Relaxed structures from a DFT study of Cu on Zn's site next to interstitial H in ZnO (P63mc)

They can include metastable forms and reference structures, such as a clean host or a free molecule. Learned potentials proposed many of the starting structures, and made any amorphous part.

A periodic cell (CuHO150Zn149, charge +1, net moment 1 μB), relaxed in HSE06:
301
Lattice="16.2469 0 0 -8.1234 14.0702 0 0 0 15.663" pbc="T T T"
Zn -0.044 1.908 0.025
Zn 3.314 1.993 0.019
Zn 4.889 4.713 -0.001
Zn 8.087 10.153 0.023
Zn -4.869 10.265 0.025
Zn -3.117 13.131 0.019
Zn 0.027 13.134 -0.001
Zn 6.337 13.184 0.023
Cu -5.885 13.487 0.08
O -6.442 13.166 1.869
O -0.004 1.88 1.997
O 3.26 1.889 1.99
O 6.501 1.878 1.98
O 9.749 1.876 1.977
O 12.999 1.875 1.978
O -1.626 4.69 1.981
O 1.626 4.69 1.982
O 4.878 4.696 1.982
O 8.123 4.691 1.977
O 11.372 4.69 1.978
O -3.25 7.504 1.981
O -0.001 7.504 1.98
O 3.252 7.506 1.977
O 6.503 7.512 1.98
O 9.748 7.507 1.978
O -4.873 10.314 1.997
O -1.624 10.32 1.982
O 1.627 10.32 1.977
O 4.881 10.323 1.976
O 8.135 10.326 1.975
O -3.234 13.136 1.99
O 0.007 13.134 1.982
O 3.258 13.133 1.98
O 6.511 13.139 1.975
Zn 4.886 0.945 2.624
Zn 8.127 0.94 2.61
Zn 11.371 0.94 2.607
Zn 14.615 0.949 2.626
Zn 1.627 0.975 2.623
Zn -0.002 3.767 2.618
Zn 3.254 3.774 2.625
Zn 6.502 3.755 2.61
Zn 9.748 3.752 2.605
Zn 12.995 3.755 2.608
Zn -1.624 6.567 2.608
Zn 1.625 6.571 2.606
Zn 4.876 6.574 2.61
Zn 8.124 6.564 2.607
Zn 11.373 6.564 2.608
Zn -3.238 9.372 2.618
Zn 0.004 9.379 2.606
Zn 3.25 9.381 2.602
Zn 6.496 9.383 2.617
Zn 9.753 9.37 2.626
Zn -4.841 12.178 2.623
Zn -1.604 12.187 2.625
Zn 1.632 12.193 2.61
Zn 4.874 12.191 2.617
Zn 8.149 12.209 2.564
O 8.148 12.209 4.544
O 1.629 0.935 4.59
O 4.873 0.938 4.601
O 8.123 0.939 4.593
O 11.375 0.939 4.59
O 14.627 0.938 4.601
O 0.002 3.752 4.598
O 3.25 3.753 4.602
O 6.499 3.752 4.593
O 9.748 3.753 4.589
O 12.999 3.751 4.591
O -1.625 6.566 4.592
O 1.626 6.567 4.59
O 4.878 6.57 4.592
O 8.125 6.568 4.59
O 11.372 6.568 4.591
O -3.248 9.383 4.598
O 0.001 9.382 4.59
O 3.253 9.383 4.586
O 6.508 9.39 4.594
O 9.75 9.385 4.601
O -4.875 12.2 4.59
O -1.624 12.195 4.602
O 1.629 12.196 4.592
O 4.887 12.198 4.594
Zn 0.003 1.88 5.227
Zn 3.254 1.88 5.231
Zn 6.502 1.879 5.224
Zn 9.749 1.878 5.215
Zn 12.996 1.878 5.22
Zn -1.626 4.692 5.22
Zn 1.625 4.696 5.225
Zn 4.878 4.695 5.222
Zn 8.125 4.691 5.215
Zn 11.372 4.69 5.215
Zn -3.249 7.503 5.22
Zn 0 7.505 5.215
Zn 3.25 7.507 5.214
Zn 6.503 7.508 5.216
Zn 9.749 7.503 5.22
Zn -4.869 10.319 5.227
Zn -1.62 10.316 5.225
Zn 1.627 10.318 5.214
Zn 4.874 10.319 5.217
Zn 8.129 10.336 5.215
Zn -6.492 13.137 5.238
Zn -3.244 13.135 5.231
Zn 0.006 13.135 5.222
Zn 3.254 13.135 5.216
Zn 6.516 13.129 5.215
O 0.006 1.874 7.21
O 3.247 1.873 7.214
O 6.496 1.875 7.207
O 9.747 1.876 7.2
O 12.999 1.875 7.203
O -1.625 4.689 7.203
O 1.625 4.689 7.208
O 4.873 4.689 7.205
O 8.123 4.69 7.2
O 11.372 4.69 7.2
O -3.251 7.506 7.203
O -0.001 7.504 7.199
O 3.249 7.505 7.198
O 6.5 7.506 7.199
O 9.748 7.506 7.203
O -4.874 10.325 7.209
O -1.626 10.319 7.208
O 1.624 10.318 7.198
O 4.874 10.319 7.199
O 8.126 10.33 7.201
O -6.498 13.133 7.217
O -3.253 13.132 7.214
O -0.001 13.133 7.205
O 3.251 13.134 7.199
O 6.51 13.129 7.201
Zn 1.626 0.941 7.846
Zn 4.875 0.939 7.838
Zn 8.124 0.94 7.827
Zn 11.371 0.94 7.823
Zn 14.622 0.94 7.823
Zn -0.001 3.754 7.829
Zn 3.249 3.754 7.831
Zn 6.5 3.753 7.827
Zn 9.748 3.752 7.824
Zn 12.996 3.753 7.825
Zn -1.625 6.567 7.824
Zn 1.624 6.569 7.824
Zn 4.873 6.568 7.821
Zn 8.123 6.564 7.823
Zn 11.373 6.565 7.825
Zn -3.249 9.379 7.829
Zn 0.001 9.379 7.824
Zn 3.247 9.38 7.821
Zn 6.499 9.381 7.816
Zn 9.749 9.38 7.823
Zn -4.872 12.195 7.846
Zn -1.623 12.194 7.831
Zn 1.626 12.193 7.821
Zn 4.874 12.195 7.816
Zn 8.126 12.197 7.849
O 1.623 0.935 9.838
O 4.87 0.936 9.827
O 8.12 0.939 9.813
O 11.37 0.939 9.809
O 14.62 0.942 9.812
O -0.003 3.749 9.816
O 3.246 3.749 9.819
O 6.498 3.75 9.813
O 9.746 3.752 9.81
O 12.995 3.753 9.811
O -1.627 6.566 9.81
O 1.621 6.565 9.809
O 4.87 6.565 9.806
O 8.122 6.564 9.809
O 11.372 6.565 9.811
O -3.254 9.38 9.816
O -0.003 9.379 9.809
O 3.245 9.378 9.806
O 6.494 9.377 9.804
O 9.75 9.377 9.812
O -4.878 12.195 9.838
O -1.63 12.194 9.819
O 1.621 12.192 9.806
O 4.868 12.193 9.804
O 8.126 12.196 9.845
Zn -0.007 1.881 10.441
Zn 3.251 1.88 10.447
Zn 6.5 1.877 10.438
Zn 9.746 1.877 10.433
Zn 12.99 1.88 10.431
Zn -1.629 4.692 10.433
Zn 1.62 4.693 10.432
Zn 4.875 4.691 10.428
Zn 8.123 4.688 10.433
Zn 11.37 4.689 10.431
Zn -3.25 7.501 10.433
Zn -0.002 7.503 10.431
Zn 3.246 7.503 10.429
Zn 6.495 7.498 10.424
Zn 9.747 7.497 10.431
Zn -4.874 10.311 10.441
Zn -1.625 10.314 10.432
Zn 1.621 10.316 10.429
Zn 4.867 10.315 10.422
Zn 8.119 10.298 10.418
Zn -3.245 13.132 10.447
Zn 0.001 13.133 10.428
Zn 3.241 13.133 10.424
Zn 6.479 13.14 10.418
Zn -6.492 13.136 10.456
O -0.005 1.873 12.438
O 3.243 1.875 12.445
O 6.492 1.873 12.429
O 9.743 1.876 12.42
O 12.99 1.877 12.42
O -1.629 4.689 12.42
O 1.617 4.69 12.42
O 4.875 4.688 12.415
O 8.12 4.686 12.42
O 11.368 4.688 12.419
O -3.253 7.502 12.42
O -0.005 7.502 12.418
O 3.245 7.501 12.416
O 6.496 7.494 12.412
O 9.745 7.498 12.42
O -4.88 10.316 12.438
O -1.629 10.313 12.42
O 1.619 10.316 12.416
O 4.867 10.315 12.412
O 8.116 10.297 12.415
O -3.254 13.128 12.445
O -0.002 13.135 12.415
O 3.238 13.136 12.412
O 6.476 13.137 12.415
O -6.501 13.131 12.48
Zn 8.094 12.178 12.919
Zn 4.876 0.939 13.05
Zn 8.123 0.937 13.042
Zn 11.364 0.938 13.04
Zn 14.606 0.944 13.039
Zn 1.614 0.958 13.048
Zn -0.007 3.761 13.047
Zn 3.247 3.769 13.032
Zn 6.497 3.753 13.042
Zn 9.745 3.751 13.042
Zn 12.992 3.755 13.04
Zn -1.627 6.565 13.041
Zn 1.619 6.568 13.041
Zn 4.867 6.564 13.035
Zn 8.119 6.56 13.04
Zn 11.372 6.561 13.04
Zn -3.245 9.37 13.047
Zn -0.001 9.375 13.041
Zn 3.239 9.375 13.038
Zn 6.478 9.362 13.027
Zn 9.745 9.364 13.039
Zn -4.862 12.176 13.048
Zn -1.612 12.185 13.032
Zn 1.619 12.19 13.035
Zn 4.847 12.186 13.027
O 4.861 0.931 15.049
O 8.12 0.936 15.032
O 11.368 0.937 15.03
O 14.613 0.942 15.032
O -0.007 3.76 15.035
O 3.254 3.805 15.021
O 6.494 3.751 15.032
O 9.746 3.752 15.03
O 12.995 3.756 15.029
O -1.626 6.566 15.028
O 1.617 6.57 15.027
O 4.863 6.569 15.022
O 8.119 6.564 15.03
O 11.375 6.563 15.029
O 6.459 9.346 15.017
O -3.247 9.371 15.035
O -0.001 9.373 15.027
O 3.237 9.373 15.024
O 9.747 9.371 15.032
O 7.9 12.066 14.973
O -1.577 12.173 15.021
O 1.622 12.184 15.022
O 4.824 12.178 15.017
O 1.632 1.032 15.082
O -4.789 12.155 15.082
H 8.656 12.502 15.375
Zn 6.51 1.883 15.66
Zn 9.744 1.88 15.655
Zn 12.975 1.894 15.657
Zn -1.633 4.699 15.659
Zn 1.612 4.707 15.661
Zn 8.124 4.686 15.655
Zn 11.369 4.688 15.656
Zn -3.247 7.493 15.659
Zn -0.004 7.502 15.657
Zn 3.24 7.502 15.654
Zn 6.484 7.474 15.659
Zn 9.752 7.477 15.657
Zn -1.617 10.299 15.661
Zn 1.618 10.312 15.654
Zn 4.849 10.305 15.656
Zn 3.216 13.135 15.659

A periodic cell (CuHO150Zn149), relaxed in HSE06:
301
Lattice="16.2469 0 0 -8.1234 14.0702 0 0 0 15.663" pbc="T T T"
Zn -0.036 1.901 0.029
Zn 3.298 1.945 0.013
Zn 6.523 1.89 0.001
Zn 9.753 1.881 0
Zn 12.984 1.891 0.001
Zn -1.632 4.7 0.003
Zn 4.888 4.707 0.003
Zn 8.13 4.692 0
Zn 11.372 4.69 0
Zn -3.245 7.494 0.003
Zn 6.489 7.486 0.001
Zn 9.754 7.485 0.001
Zn 8.104 10.189 0.036
Zn -4.87 10.275 0.029
Zn 4.857 10.309 0
Zn -3.166 13.141 0.013
Zn 0.021 13.137 0.003
Zn 3.228 13.134 0.001
Zn 6.376 13.181 0.036
O -0.011 1.885 2.003
O 3.26 1.894 1.993
O 6.506 1.881 1.986
O 9.751 1.878 1.985
O 12.997 1.875 1.985
O -1.627 4.692 1.988
O 1.624 4.693 1.982
O 4.879 4.697 1.987
O 8.126 4.693 1.985
O 11.373 4.691 1.986
O -3.249 7.501 1.988
O -0.001 7.504 1.983
O 3.25 7.505 1.983
O 6.499 7.507 1.986
O 9.747 7.505 1.985
O -4.873 10.305 2.003
O -1.622 10.317 1.982
O 1.625 10.319 1.983
O 4.872 10.317 1.984
O 8.118 10.311 1.991
O -6.498 13.133 1.979
O -3.229 13.134 1.993
O 0.008 13.134 1.987
O 3.252 13.132 1.986
O 6.489 13.132 1.991
Zn 1.627 0.911 2.572
Zn 4.876 0.94 2.608
Zn 8.126 0.939 2.612
Zn 11.373 0.938 2.612
Zn 14.622 0.94 2.625
Zn 0.002 3.759 2.616
Zn 3.249 3.763 2.617
Zn 6.5 3.755 2.612
Zn 9.749 3.753 2.611
Zn 12.998 3.753 2.612
Zn -1.624 6.567 2.613
Zn 1.623 6.567 2.607
Zn 4.873 6.57 2.614
Zn 8.123 6.567 2.612
Zn 11.373 6.567 2.612
Zn -3.243 9.379 2.616
Zn 0 9.379 2.607
Zn 3.245 9.378 2.61
Zn 6.49 9.38 2.624
Zn 9.75 9.38 2.625
Zn -4.897 12.211 2.572
Zn -1.616 12.189 2.617
Zn 1.627 12.192 2.614
Zn 4.87 12.188 2.624
Zn 8.158 12.215 2.585
O 1.626 0.945 4.583
O 4.878 0.941 4.595
O 8.126 0.939 4.597
O 11.373 0.938 4.597
O 14.619 0.937 4.605
O -0.001 3.758 4.6
O 3.251 3.76 4.6
O 6.501 3.755 4.597
O 9.749 3.753 4.596
O 12.996 3.752 4.597
O -1.625 6.567 4.598
O 1.624 6.568 4.593
O 4.874 6.569 4.598
O 8.123 6.567 4.597
O 11.372 6.566 4.597
O -3.246 9.377 4.6
O 0.001 9.38 4.593
O 3.248 9.38 4.595
O 6.496 9.379 4.604
O 9.745 9.378 4.605
O -4.868 12.193 4.583
O -1.618 12.192 4.6
O 1.627 12.194 4.598
O 4.872 12.193 4.604
O 8.118 12.191 4.587
Zn 0.007 1.875 5.209
Zn 3.246 1.876 5.206
Zn 6.5 1.877 5.218
Zn 9.749 1.878 5.221
Zn 12.996 1.878 5.223
Zn -1.626 4.691 5.221
Zn 1.624 4.693 5.221
Zn 4.876 4.692 5.221
Zn 8.125 4.69 5.221
Zn 11.373 4.69 5.221
Zn -3.25 7.503 5.221
Zn 0 7.505 5.219
Zn 3.248 7.504 5.22
Zn 6.5 7.503 5.224
Zn 9.748 7.503 5.223
Zn -4.871 10.326 5.209
Zn -1.623 10.317 5.221
Zn 1.623 10.318 5.22
Zn 4.87 10.317 5.225
Zn 8.122 10.325 5.22
Zn -6.496 13.135 5.19
Zn -3.252 13.131 5.206
Zn 0.002 13.134 5.221
Zn 3.248 13.134 5.224
Zn 6.504 13.128 5.22
O -0.001 1.877 7.2
O 3.25 1.878 7.197
O 6.501 1.878 7.203
O 9.748 1.877 7.206
O 12.995 1.878 7.207
O -1.627 4.691 7.206
O 1.624 4.692 7.206
O 4.875 4.691 7.206
O 8.124 4.69 7.206
O 11.372 4.69 7.206
O -3.25 7.503 7.206
O -0.001 7.504 7.205
O 3.248 7.504 7.205
O 6.498 7.503 7.208
O 9.748 7.502 7.207
O -4.874 10.318 7.2
O -1.624 10.318 7.206
O 1.623 10.318 7.205
O 4.871 10.317 7.209
O 8.121 10.319 7.208
O -6.5 13.132 7.19
O -3.248 13.133 7.197
O 0.001 13.134 7.206
O 3.248 13.133 7.208
O 6.498 13.131 7.208
Zn 1.626 0.937 7.813
Zn 4.874 0.938 7.818
Zn 8.123 0.939 7.828
Zn 11.371 0.939 7.831
Zn 14.623 0.941 7.82
Zn 0 3.752 7.824
Zn 3.249 3.751 7.823
Zn 6.499 3.752 7.828
Zn 9.748 3.752 7.83
Zn 12.997 3.753 7.83
Zn -1.625 6.567 7.829
Zn 1.623 6.566 7.83
Zn 4.872 6.566 7.829
Zn 8.123 6.565 7.831
Zn 11.373 6.566 7.83
Zn -3.25 9.381 7.824
Zn -0.001 9.379 7.83
Zn 3.246 9.379 7.83
Zn 6.497 9.379 7.827
Zn 9.75 9.38 7.82
Zn -4.874 12.196 7.813
Zn -1.626 12.195 7.823
Zn 1.623 12.193 7.829
Zn 4.872 12.194 7.827
Zn 8.128 12.197 7.824
O 1.625 0.94 9.804
O 4.876 0.94 9.805
O 8.123 0.939 9.814
O 11.371 0.939 9.816
O 14.619 0.941 9.808
O -0.001 3.754 9.81
O 3.248 3.754 9.81
O 6.499 3.752 9.814
O 9.748 3.752 9.816
O 12.996 3.753 9.816
O -1.626 6.566 9.815
O 1.622 6.565 9.815
O 4.871 6.566 9.814
O 8.123 6.565 9.816
O 11.373 6.566 9.816
O -3.249 9.379 9.81
O -0.002 9.379 9.815
O 3.245 9.378 9.816
O 6.494 9.377 9.814
O 9.748 9.377 9.808
O -4.872 12.194 9.804
O -1.624 12.193 9.81
O 1.622 12.192 9.814
O 4.868 12.192 9.814
O 8.122 12.194 9.819
Zn -0.001 1.878 10.427
Zn 3.252 1.877 10.428
Zn 6.498 1.876 10.437
Zn 9.746 1.877 10.439
Zn 12.995 1.878 10.437
Zn -1.624 4.69 10.438
Zn 1.623 4.689 10.437
Zn 4.873 4.689 10.434
Zn 8.123 4.689 10.439
Zn 11.372 4.69 10.439
Zn -3.249 7.505 10.438
Zn -0.002 7.504 10.439
Zn 3.246 7.502 10.438
Zn 6.496 7.499 10.435
Zn 9.748 7.502 10.437
Zn -4.873 10.317 10.427
Zn -1.627 10.318 10.437
Zn 1.621 10.317 10.438
Zn 4.869 10.316 10.434
Zn 8.123 10.308 10.421
Zn -6.491 13.137 10.42
Zn -3.247 13.135 10.428
Zn -0.002 13.133 10.434
Zn 3.244 13.133 10.435
Zn 6.49 13.137 10.421
O -0.009 1.877 12.411
O 3.257 1.88 12.413
O 6.501 1.878 12.423
O 9.748 1.878 12.425
O 12.994 1.877 12.425
O -1.626 4.69 12.423
O 1.621 4.687 12.423
O 4.876 4.69 12.42
O 8.124 4.69 12.425
O 11.372 4.69 12.425
O -3.251 7.504 12.423
O -0.002 7.503 12.424
O 3.246 7.502 12.424
O 6.497 7.499 12.421
O 9.747 7.501 12.425
O -4.878 10.311 12.411
O -1.63 10.318 12.423
O 1.621 10.317 12.424
O 4.869 10.316 12.422
O 8.119 10.307 12.417
O -6.499 13.133 12.416
O -3.243 13.137 12.413
O 0.001 13.135 12.42
O 3.244 13.134 12.421
O 6.486 13.135 12.417
Zn 8.12 12.192 12.943
Zn 4.875 0.939 13.049
Zn 8.123 0.938 13.047
Zn 11.37 0.939 13.048
Zn 14.62 0.944 13.042
Zn 1.624 0.956 13.038
Zn 3.25 3.754 13.044
Zn 6.498 3.752 13.047
Zn 9.748 3.752 13.049
Zn 12.997 3.755 13.047
Zn -1.626 6.566 13.048
Zn 1.621 6.563 13.048
Zn 4.87 6.563 13.044
Zn 8.122 6.564 13.048
Zn 11.374 6.565 13.047
Zn -0.005 9.379 13.048
Zn 3.242 9.376 13.048
Zn 6.489 9.371 13.039
Zn 9.752 9.376 13.042
Zn -4.86 12.186 13.038
Zn -1.623 12.195 13.044
Zn 1.62 12.193 13.044
Zn 4.861 12.191 13.039
Zn -0.003 3.75 13.053
Zn -3.253 9.38 13.053
O 8.136 0.94 15.035
O 11.373 0.937 15.036
O 14.608 0.942 15.033
O 4.904 0.956 15.036
O 1.61 1.131 15.011
O -0.016 3.772 15.036
O 3.266 3.797 15.028
O 6.506 3.763 15.035
O 9.75 3.754 15.036
O 12.994 3.757 15.034
O -1.625 6.567 15.033
O 1.62 6.568 15.034
O 4.869 6.573 15.03
O 8.122 6.568 15.036
O 11.375 6.562 15.034
O -3.241 9.357 15.036
O -0.001 9.376 15.034
O 3.24 9.375 15.033
O 6.472 9.359 15.027
O 9.744 9.366 15.033
O -4.714 12.086 15.011
O 7.944 12.091 14.992
O -1.578 12.187 15.028
O 1.627 12.187 15.03
O 4.842 12.183 15.027
H 8.722 12.54 15.368
Cu -5.815 13.527 15.427
Zn 1.619 4.691 15.657
Zn -0.002 7.503 15.659
Zn 3.242 7.501 15.659
Zn -1.628 10.313 15.657
Zn 1.618 10.314 15.659

A periodic cell (CuHO150Zn149), relaxed in HSE06:
301
Lattice="16.2469 0 0 -8.1234 14.0702 0 0 0 15.663" pbc="T T T"
Zn 0.003 1.88 0.006
Zn 4.882 4.697 -0.001
Zn 8.107 10.201 0.024
Zn -4.87 10.321 0.006
Zn 0.009 13.137 -0.001
Zn 6.388 13.178 0.024
Cu -5.943 13.454 0.231
O -0.004 1.882 1.992
O 3.258 1.892 1.992
O 6.504 1.88 1.985
O 9.752 1.878 1.983
O 13 1.875 1.983
O -1.628 4.692 1.985
O 1.625 4.693 1.982
O 4.88 4.697 1.985
O 8.126 4.694 1.983
O 11.373 4.691 1.984
O -3.25 7.502 1.985
O -0.001 7.505 1.983
O 3.25 7.505 1.982
O 6.5 7.508 1.983
O 9.748 7.509 1.983
O -4.871 10.313 1.992
O -1.623 10.318 1.982
O 1.625 10.319 1.982
O 4.873 10.319 1.983
O 8.119 10.316 1.983
O -3.232 13.133 1.992
O 0.009 13.135 1.985
O 3.252 13.133 1.983
O 6.494 13.131 1.983
O -6.489 13.139 2.124
Zn 4.876 0.94 2.607
Zn 8.126 0.94 2.609
Zn 11.374 0.94 2.608
Zn 14.627 0.943 2.617
Zn 1.626 0.96 2.63
Zn 0 3.759 2.608
Zn 3.253 3.765 2.611
Zn 6.501 3.755 2.609
Zn 9.749 3.754 2.609
Zn 12.998 3.753 2.608
Zn -1.625 6.567 2.609
Zn 1.623 6.568 2.606
Zn 4.873 6.57 2.61
Zn 8.125 6.568 2.608
Zn 11.373 6.567 2.608
Zn -3.244 9.378 2.608
Zn 0 9.38 2.606
Zn 3.246 9.379 2.607
Zn 6.492 9.379 2.619
Zn 9.753 9.383 2.617
Zn -4.855 12.186 2.63
Zn -1.613 12.192 2.611
Zn 1.627 12.193 2.61
Zn 4.869 12.19 2.619
Zn 8.13 12.199 2.611
O 4.878 0.941 4.595
O 8.126 0.939 4.594
O 11.373 0.939 4.593
O 14.621 0.938 4.6
O 1.626 0.955 4.621
O -0.002 3.758 4.595
O 3.252 3.76 4.597
O 6.501 3.755 4.594
O 9.749 3.753 4.594
O 12.996 3.753 4.594
O -1.625 6.567 4.594
O 1.624 6.568 4.592
O 4.874 6.57 4.595
O 8.123 6.567 4.593
O 11.372 6.566 4.594
O -3.246 9.377 4.595
O 0.001 9.38 4.592
O 3.249 9.381 4.592
O 6.497 9.38 4.599
O 9.746 9.38 4.6
O -4.86 12.188 4.621
O -1.617 12.193 4.597
O 1.627 12.194 4.595
O 4.872 12.195 4.599
O 8.114 12.19 4.605
Zn -0.003 1.884 5.224
Zn 3.257 1.884 5.222
Zn 6.502 1.879 5.217
Zn 9.749 1.878 5.219
Zn 12.995 1.878 5.219
Zn -1.626 4.692 5.218
Zn 1.624 4.693 5.218
Zn 4.877 4.693 5.219
Zn 8.125 4.691 5.219
Zn 11.373 4.691 5.219
Zn -3.249 7.503 5.218
Zn 0 7.505 5.217
Zn 3.247 7.505 5.218
Zn 6.499 7.502 5.22
Zn 9.748 7.503 5.219
Zn -4.87 10.313 5.224
Zn -1.624 10.318 5.218
Zn 1.623 10.318 5.218
Zn 4.871 10.317 5.22
Zn 8.123 10.319 5.226
Zn -6.497 13.134 5.199
Zn -3.24 13.137 5.222
Zn 0.003 13.134 5.219
Zn 3.247 13.135 5.22
Zn 6.498 13.133 5.226
O -0.004 1.88 7.209
O 3.253 1.88 7.208
O 6.501 1.879 7.202
O 9.748 1.877 7.204
O 12.993 1.878 7.204
O -1.627 4.691 7.204
O 1.623 4.692 7.203
O 4.875 4.691 7.204
O 8.124 4.69 7.204
O 11.372 4.69 7.204
O -3.25 7.503 7.204
O -0.001 7.504 7.203
O 3.247 7.504 7.203
O 6.497 7.502 7.205
O 9.747 7.501 7.204
O -4.873 10.314 7.209
O -1.625 10.318 7.203
O 1.622 10.318 7.203
O 4.869 10.316 7.204
O 8.121 10.316 7.213
O -6.502 13.131 7.198
O -3.245 13.135 7.208
O 0 13.134 7.204
O 3.246 13.134 7.205
O 6.495 13.132 7.213
Zn 1.625 0.939 7.815
Zn 4.877 0.941 7.827
Zn 8.123 0.939 7.828
Zn 11.37 0.94 7.829
Zn 14.619 0.943 7.824
Zn -0.001 3.756 7.829
Zn 3.248 3.755 7.828
Zn 6.499 3.753 7.828
Zn 9.747 3.753 7.829
Zn 12.996 3.754 7.829
Zn -1.626 6.567 7.829
Zn 1.622 6.566 7.829
Zn 4.871 6.565 7.828
Zn 8.123 6.565 7.829
Zn 11.373 6.566 7.829
Zn -3.247 9.379 7.829
Zn -0.002 9.379 7.829
Zn 3.244 9.378 7.829
Zn 6.493 9.377 7.824
Zn 9.75 9.376 7.824
Zn -4.874 12.196 7.815
Zn -1.623 12.193 7.828
Zn 1.622 12.193 7.828
Zn 4.868 12.192 7.824
Zn 8.125 12.196 7.826
O 1.623 0.94 9.804
O 4.876 0.94 9.81
O 8.123 0.939 9.813
O 11.37 0.939 9.815
O 14.616 0.944 9.809
O -0.002 3.754 9.813
O 3.246 3.754 9.812
O 6.498 3.753 9.813
O 9.747 3.752 9.815
O 12.996 3.754 9.814
O -1.627 6.566 9.814
O 1.621 6.565 9.814
O 4.869 6.564 9.813
O 8.122 6.565 9.815
O 11.372 6.565 9.814
O -3.249 9.379 9.813
O -0.004 9.379 9.814
O 3.242 9.377 9.814
O 6.488 9.373 9.81
O 9.749 9.374 9.809
O -4.874 12.194 9.804
O -1.625 12.192 9.812
O 1.619 12.192 9.813
O 4.862 12.19 9.81
O 8.118 12.192 9.821
Zn 0 1.877 10.431
Zn 3.249 1.876 10.431
Zn 6.498 1.876 10.439
Zn 9.745 1.877 10.439
Zn 12.993 1.879 10.439
Zn -1.625 4.691 10.44
Zn 1.622 4.689 10.44
Zn 4.872 4.687 10.437
Zn 8.122 4.689 10.439
Zn 11.371 4.69 10.438
Zn -3.25 7.505 10.44
Zn -0.003 7.503 10.439
Zn 3.244 7.501 10.438
Zn 6.494 7.497 10.435
Zn 9.748 7.5 10.439
Zn -4.874 10.319 10.431
Zn -1.628 10.318 10.44
Zn 1.619 10.317 10.438
Zn 4.866 10.315 10.434
Zn 8.12 10.302 10.411
Zn -6.492 13.137 10.419
Zn -3.25 13.134 10.431
Zn -0.005 13.133 10.437
Zn 3.24 13.134 10.435
Zn 6.482 13.139 10.411
O -0.007 1.873 12.413
O 3.253 1.874 12.412
O 6.501 1.878 12.424
O 9.747 1.877 12.425
O 12.992 1.878 12.425
O -1.626 4.689 12.425
O 1.621 4.686 12.425
O 4.873 4.687 12.422
O 8.123 4.69 12.425
O 11.371 4.69 12.424
O -3.251 7.505 12.425
O -0.003 7.504 12.424
O 3.244 7.501 12.424
O 6.494 7.494 12.421
O 9.746 7.5 12.425
O -4.881 10.316 12.413
O -1.63 10.319 12.425
O 1.619 10.317 12.424
O 4.867 10.315 12.422
O 8.114 10.294 12.404
O -6.509 13.127 12.412
O -3.25 13.138 12.412
O -0.005 13.134 12.422
O 3.238 13.134 12.421
O 6.472 13.138 12.404
Zn 8.103 12.183 12.903
Zn 4.873 0.939 13.046
Zn 8.122 0.938 13.048
Zn 11.369 0.939 13.048
Zn 14.621 0.944 13.04
Zn 3.247 3.746 13.046
Zn 6.497 3.752 13.048
Zn 9.747 3.753 13.048
Zn 12.997 3.755 13.047
Zn -1.627 6.566 13.048
Zn 1.619 6.561 13.049
Zn 4.866 6.559 13.045
Zn 8.122 6.564 13.048
Zn 11.374 6.566 13.047
Zn -0.008 9.379 13.049
Zn 3.239 9.375 13.047
Zn 6.485 9.367 13.038
Zn 9.752 9.378 13.04
Zn -1.633 12.197 13.046
Zn 1.614 12.192 13.045
Zn 4.855 12.191 13.038
Zn 1.625 0.936 13.051
Zn -0.002 3.745 13.052
Zn -3.257 9.384 13.052
Zn -4.876 12.197 13.051
O 7.94 12.089 14.948
O 8.132 0.941 15.035
O 11.375 0.938 15.036
O 14.617 0.942 15.031
O 4.894 0.95 15.033
O 1.63 1.056 14.999
O -0.011 3.763 15.036
O 3.261 3.78 15.031
O 6.505 3.76 15.035
O 9.75 3.754 15.035
O 12.995 3.756 15.034
O -1.626 6.566 15.034
O 1.619 6.566 15.034
O 4.867 6.568 15.031
O 8.124 6.57 15.036
O 11.374 6.563 15.034
O -3.246 9.367 15.036
O -0.004 9.377 15.034
O 3.239 9.375 15.033
O 6.473 9.36 15.026
O 9.748 9.375 15.031
O -4.771 12.141 14.999
O -1.596 12.192 15.031
O 1.622 12.189 15.031
O 4.843 12.184 15.026
H 8.744 12.553 15.249
Zn 3.273 1.911 15.661
Zn 6.512 1.885 15.661
Zn 9.752 1.881 15.66
Zn 12.992 1.889 15.66
Zn -1.627 4.695 15.661
Zn 1.621 4.687 15.656
Zn 8.128 4.692 15.66
Zn 11.373 4.691 15.661
Zn -3.248 7.501 15.661
Zn -0.004 7.503 15.658
Zn 3.242 7.5 15.658
Zn 6.488 7.485 15.661
Zn 9.756 7.494 15.66
Zn -1.63 10.318 15.656
Zn 1.616 10.315 15.658
Zn 4.857 10.31 15.66
Zn -3.208 13.137 15.661
Zn 3.226 13.134 15.661
